Relaxed crystal structures

Zr2TiO6 (P-31m), relaxed in r2SCAN:
{"group": "P-31m", "cell": {"a": 5.287, "c": 4.351}, "sites": [["Zr", "2c", "1/3", "2/3", 0], ["Ti", "1b", 0, 0, 0.5], ["O", "6k", 0.3187, 0, 0.2489]]}

Zr2TiO6 (C2/c), relaxed in r2SCAN:
{"group": "C2/c", "cell": {"a": 14.977, "b": 5.066, "c": 5.177, "beta": 96.22}, "sites": [["Ti", "4e", 0, 0.1933, 0.25], ["Zr", "8f", 0.1643, 0.2659, 0.7294], ["O", "8f", 0.0811, -0.0403, 0.524], ["O", "8f", 0.0855, 0.4401, 0.382], ["O", "8f", 0.2492, 0.0025, 0.951]]}

Zr2TiO6 (P21/c), relaxed in r2SCAN:
{"group": "P2_1/c", "cell": {"a": 29.709, "b": 5.298, "c": 5.238, "beta": 93.94}, "sites": [["Ti", "4e", 0.0406, 0.0889, 0.1498], ["Ti", "4e", 0.1167, 0.5818, 0.1794], ["Zr", "4e", 0.2052, 0.4516, 0.9061], ["Zr", "4e", 0.2817, 0.5445, 0.4279], ["Zr", "4e", 0.3763, 0.4578, 0.1307], ["Zr", "4e", 0.4528, 0.5419, 0.6496], ["O", "4e", 0.0036, 0.1532, 0.824], ["O", "4e", 0.0728, 0.1133, 0.4897], ["O", "4e", 0.0841, 0.609, 0.4942], ["O", "4e", 0.1495, 0.6596, 0.876], ["O", "4e", 0.1673, 0.3522, 0.2352], ["O", "4e", 0.2353, 0.7404, 0.6755], ["O", "4e", 0.2514, 0.2581, 0.6612], ["O", "4e", 0.3163, 0.6528, 0.0944], ["O", "4e", 0.3417, 0.3468, 0.4643], ["O", "4e", 0.4058, 0.7409, 0.8977], ["O", "4e", 0.4232, 0.2591, 0.8828], ["O", "4e", 0.487, 0.6518, 0.3142]]}

Zr2TiO6 (P21/c), relaxed in r2SCAN:
{"group": "P2_1/c", "cell": {"a": 5.079, "b": 14.918, "c": 5.377, "beta": 95.81}, "sites": [["Ti", "4e", 0.2505, 0.0087, 0.1906], ["Zr", "4e", 0.3101, 0.3473, 0.239], ["Zr", "4e", 0.2326, 0.6743, 0.1975], ["O", "4e", 0.1097, 0.0932, 0.3867], ["O", "4e", 0.0569, 0.4331, 0.3905], ["O", "4e", 0.0098, 0.7642, 0.3697], ["O", "4e", 0.498, 0.2506, 0.4839], ["O", "4e", 0.456, 0.5796, 0.4271], ["O", "4e", 0.3895, 0.9178, 0.4095]]}

Zr2TiO6 (P21/c), relaxed in r2SCAN:
{"group": "P2_1/c", "cell": {"a": 5.047, "b": 5.121, "c": 15.688, "beta": 99.42}, "sites": [["Ti", "4e", 0.2743, 0.0638, 0.7384], ["Zr", "4e", 0.2814, 0.0377, 0.0732], ["Zr", "4e", 0.2746, 0.0398, 0.4], ["O", "4e", 0.0871, 0.3445, 0.1209], ["O", "4e", 0.0703, 0.332, 0.4482], ["O", "4e", 0.0569, 0.3186, 0.7768], ["O", "4e", 0.4572, 0.7507, 0.1632], ["O", "4e", 0.4429, 0.7568, 0.4917], ["O", "4e", 0.4442, 0.7701, 0.8197]]}

Zr2TiO6 (Pc), relaxed in r2SCAN:
{"group": "Pc", "cell": {"a": 5.078, "b": 14.886, "c": 5.405, "beta": 95.82}, "sites": [["Ti", "2a", 0.25, 0.0696, 0.185], ["Ti", "2a", 0.7445, 0.085, 0.8152], ["Zr", "2a", 0.6822, 0.2279, 0.2621], ["Zr", "2a", 0.2244, 0.25, 0.6967], ["Zr", "2a", 0.6807, 0.4252, 0.7685], ["Zr", "2a", 0.2216, 0.4004, 0.2012], ["O", "2a", 0.076, 0.0118, 0.8709], ["O", "2a", 0.5715, 0.0068, 0.131], ["O", "2a", 0.879, 0.1677, 0.609], ["O", "2a", 0.9436, 0.1466, 0.0989], ["O", "2a", 0.451, 0.1557, 0.9285], ["O", "2a", 0.3781, 0.1591, 0.4097], ["O", "2a", 0.0016, 0.3101, 0.3688], ["O", "2a", 0.0064, 0.3426, 0.8616], ["O", "2a", 0.4961, 0.3272, 0.5188], ["O", "2a", 0.4948, 0.3254, 0.0187], ["O", "2a", 0.8959, 0.4815, 0.1088], ["O", "2a", 0.4062, 0.4984, 0.4504]]}

Zr2TiO6 (P21/c), relaxed in r2SCAN:
{"group": "P2_1/c", "cell": {"a": 5.109, "b": 5.046, "c": 16.218, "beta": 99.09}, "sites": [["Ti", "4e", 0.2225, 0.0812, 0.0715], ["Zr", "4e", 0.2958, 0.0763, 0.4069], ["Zr", "4e", 0.2673, -0.0229, 0.7418], ["O", "4e", 0.0447, 0.3133, 0.1277], ["O", "4e", 0.0265, 0.3021, 0.4614], ["O", "4e", 0.0615, 0.2461, 0.7977], ["O", "4e", 0.443, 0.8303, 0.1438], ["O", "4e", 0.5043, 0.7629, 0.4752], ["O", "4e", 0.4426, 0.6648, 0.8106]]}

Zr2TiO6 (P21/c), relaxed in r2SCAN:
{"group": "P2_1/c", "cell": {"a": 6.754, "b": 5.068, "c": 15.901, "beta": 132.35}, "sites": [["Ti", "4e", 0.7371, 0.0349, 0.9811], ["Zr", "4e", 0.7314, 0.0399, 0.3148], ["Zr", "4e", 0.7115, 0.0473, 0.6419], ["O", "4e", 0.9195, 0.2981, 0.0906], ["O", "4e", 0.9503, 0.3237, 0.4374], ["O", "4e", 0.9375, 0.3281, 0.7654], ["O", "4e", 0.574, 0.7635, 0.0094], ["O", "4e", 0.5542, 0.7496, 0.34], ["O", "4e", 0.5307, 0.7501, 0.6656]]}

Zr2TiO6 (P2/c), relaxed in r2SCAN:
{"group": "P2/c", "cell": {"a": 7.349, "b": 5.093, "c": 10.97, "beta": 105.84}, "sites": [["Ti", "4g", 0.2871, 0.259, 0.3889], ["Zr", "2e", 0, 0.7374, 0.25], ["Zr", "2f", 0.5, 0.69, 0.25], ["Zr", "4g", 0.2058, 0.1814, 0.0767], ["O", "4g", 0.1545, 0.5543, 0.4291], ["O", "4g", 0.5199, 0.3742, 0.3805], ["O", "4g", 0.2886, 0.9681, 0.2682], ["O", "4g", 0.3686, 0.1376, 0.5577], ["O", "4g", 0.0482, 0.0338, 0.3957], ["O", "4g", 0.2014, 0.4708, 0.2154]]}

Zr2TiO6 (P212121), relaxed in r2SCAN:
{"group": "P2_12_12_1", "cell": {"a": 4.798, "b": 8.74, "c": 10.168}, "sites": [["Ti", "4a", -0.0033, -0.0046, 0.1231], ["Zr", "4a", 0.007, 0.3597, 0.1003], ["Zr", "4a", 0.5053, 0.6898, 0.1482], ["O", "4a", 0.2352, 0.1711, 0.1937], ["O", "4a", 0.2221, 0.8501, 0.2147], ["O", "4a", 0.2119, -0.0139, 0.9609], ["O", "4a", 0.7785, 0.1657, 0.0506], ["O", "4a", 0.7695, 0.8411, 0.0419], ["O", "4a", 0.77, 0.009, 0.2841]]}

Zr2TiO6 (P212121), relaxed in r2SCAN:
{"group": "P2_12_12_1", "cell": {"a": 4.978, "b": 8.291, "c": 9.953}, "sites": [["Ti", "4a", 0.0438, 0.0329, 0.1404], ["Zr", "4a", 0.0701, 0.4054, 0.0795], ["Zr", "4a", 0.4677, 0.7415, 0.133], ["O", "4a", 0.2557, 0.1975, 0.2121], ["O", "4a", 0.2087, 0.8714, 0.2498], ["O", "4a", 0.2712, 0.9424, -0.0006], ["O", "4a", 0.8751, 0.1895, 0.0298], ["O", "4a", 0.7697, 0.8782, 0.0287], ["O", "4a", 0.7541, 0.039, 0.2736]]}

Zr2GeO6 (P2/c), relaxed in r2SCAN:
{"group": "P2/c", "cell": {"a": 7.215, "b": 5.029, "c": 11.087, "beta": 105.05}, "sites": [["Ge", "4g", 0.2981, 0.2372, 0.4038], ["Zr", "2e", 0, 0.7517, 0.25], ["Zr", "2f", 0.5, 0.7006, 0.25], ["Zr", "4g", 0.204, 0.2174, 0.0768], ["O", "4g", 0.1651, 0.5342, 0.4215], ["O", "4g", 0.5107, 0.3943, 0.3823], ["O", "4g", 0.2871, 1.0095, 0.2721], ["O", "4g", 0.3729, 0.1062, 0.5593], ["O", "4g", 0.0508, 0.0327, 0.3992], ["O", "4g", 0.2057, 0.5308, 0.1954]]}

Zr2GeO6 (P21/c), relaxed in r2SCAN:
{"group": "P2_1/c", "cell": {"a": 5.113, "b": 14.594, "c": 5.404, "beta": 97.06}, "sites": [["Ge", "4e", 0.2275, 0.0122, 0.2023], ["Zr", "4e", 0.3046, 0.3482, 0.2564], ["Zr", "4e", 0.2372, 0.6729, 0.1801], ["O", "4e", 0.0934, 0.0872, 0.4157], ["O", "4e", 0.0365, 0.4283, 0.4191], ["O", "4e", 0.0124, 0.7625, 0.3587], ["O", "4e", 0.4949, 0.2488, 0.4981], ["O", "4e", 0.4963, 0.5801, 0.3883], ["O", "4e", 0.3927, 0.9199, 0.3776]]}

Zr2TiO6 (P2/c), relaxed in r2SCAN+rVV10:
{"group": "P2/c", "cell": {"a": 7.328, "b": 5.085, "c": 10.945, "beta": 105.88}, "sites": [["Ti", "4g", 0.2867, 0.259, 0.3889], ["Zr", "2e", 0, 0.7378, 0.25], ["Zr", "2f", 0.5, 0.6895, 0.25], ["Zr", "4g", 0.2061, 0.1813, 0.0767], ["O", "4g", 0.1533, 0.5537, 0.4292], ["O", "4g", 0.5205, 0.3738, 0.3809], ["O", "4g", 0.2881, 0.9681, 0.2681], ["O", "4g", 0.3696, 0.138, 0.5581], ["O", "4g", 0.0488, 0.0344, 0.3959], ["O", "4g", 0.2019, 0.4711, 0.2157]]}

Zr2TiO6 (P21/c), relaxed in r2SCAN+rVV10:
{"group": "P2_1/c", "cell": {"a": 5.065, "b": 14.869, "c": 5.355, "beta": 95.34}, "sites": [["Ti", "4e", 0.2508, 0.0076, 0.1902], ["Zr", "4e", 0.3102, 0.3466, 0.2379], ["Zr", "4e", 0.2292, 0.6736, 0.2019], ["O", "4e", 0.1107, 0.0922, 0.3892], ["O", "4e", 0.0538, 0.4313, 0.3941], ["O", "4e", 0.0045, 0.7627, 0.3777], ["O", "4e", 0.5022, 0.2506, 0.4813], ["O", "4e", 0.4559, 0.5792, 0.4289], ["O", "4e", 0.3883, 0.9175, 0.4119]]}

Zr2TiO6 (P-1), relaxed in r2SCAN:
{"group": "P-1", "cell": {"a": 5.087, "b": 14.969, "c": 5.378, "alpha": 88.34, "beta": 96.29, "gamma": 87.27}, "sites": [["Zr", "2i", 0.2644, 0.013, 0.2152], ["Zr", "2i", 0.2546, 0.162, 0.6993], ["Zr", "2i", 0.6966, 0.1846, 0.2631], ["Zr", "2i", 0.2812, 0.4901, 0.7186], ["Ti", "2i", 0.2311, 0.3476, 0.1857], ["Ti", "2i", 0.7425, 0.3266, 0.8008], ["O", "2i", 0.0442, 0.0702, 0.8714], ["O", "2i", 0.0348, 0.1036, 0.3733], ["O", "2i", 0.5328, 0.0851, 0.5247], ["O", "2i", 0.5289, 0.0875, 0.0247], ["O", "2i", 0.8949, 0.2432, 0.6144], ["O", "2i", 0.9385, 0.2711, 0.1091], ["O", "2i", 0.4579, 0.2569, 0.9233], ["O", "2i", 0.3902, 0.2545, 0.4077], ["O", "2i", 0.0763, 0.4288, 0.3777], ["O", "2i", 0.0349, 0.4042, 0.8779], ["O", "2i", 0.5142, 0.4164, 0.0594], ["O", "2i", 0.5832, 0.4185, 0.5745]]}
